Relaxed crystal structures

Sc3HfSi8 (Pmm2), relaxed in r2SCAN:
{"group": "Pmm2", "cell": {"a": 3.659, "b": 3.71, "c": 14.714}, "sites": [["Sc", "1a", 0, 0, 0], ["Sc", "1b", 0, 0.5, 0.4956], ["Sc", "1c", 0.5, 0, 0.7899], ["Hf", "1d", 0.5, 0.5, 0.2904], ["Si", "1a", 0, 0, 0.3424], ["Si", "1a", 0, 0, 0.6432], ["Si", "1b", 0, 0.5, 0.146], ["Si", "1b", 0, 0.5, 0.8443], ["Si", "1c", 0.5, 0, 0.1469], ["Si", "1c", 0.5, 0, 0.4462], ["Si", "1d", 0.5, 0.5, 0.6426], ["Si", "1d", 0.5, 0.5, 0.9441]]}

La2PtSi2 (C2/m), relaxed in r2SCAN:
{"group": "C2/m", "cell": {"a": 11.228, "b": 4.33, "c": 11.03, "beta": 117.74}, "sites": [["La", "4i", 0.108, 0, 0.4028], ["La", "4i", 0.287, 0, 0.8567], ["Pt", "4i", 0.4523, 0, 0.1898], ["Si", "4i", 0.0365, 0, 0.9138], ["Si", "4i", 0.3984, 0, 0.3881]]}

La2PtSi2 (C2/m), relaxed in r2SCAN:
{"group": "C2/m", "cell": {"a": 11.389, "b": 4.356, "c": 10.581, "beta": 117.54}, "sites": [["La", "4i", 0.0039, 0, 0.3369], ["La", "4i", 0.1923, 0, 0.1052], ["Pt", "4i", 0.2825, 0, 0.6633], ["Si", "4i", 0.3163, 0, 0.4403], ["Si", "4i", 0.4974, 0, 0.1153]]}

Ti2CuSi2 (C2/m), relaxed in r2SCAN:
{"group": "C2/m", "cell": {"a": 9.541, "b": 3.693, "c": 9.046, "beta": 117.41}, "sites": [["Ti", "4i", 0.0102, 0, 0.1772], ["Ti", "4i", 0.1909, 0, 0.6033], ["Cu", "4i", 0.2907, 0, 0.1543], ["Si", "4i", 0.3612, 0, 0.9317], ["Si", "4i", 0.4678, 0, 0.6108]]}

CrSi (P213), relaxed in r2SCAN:
{"group": "P2_13", "cell": {"a": 4.621}, "sites": [["Cr", "4a", 0.1114, 0.1114, 0.1114], ["Si", "4a", 0.4039, 0.4039, 0.4039]]}
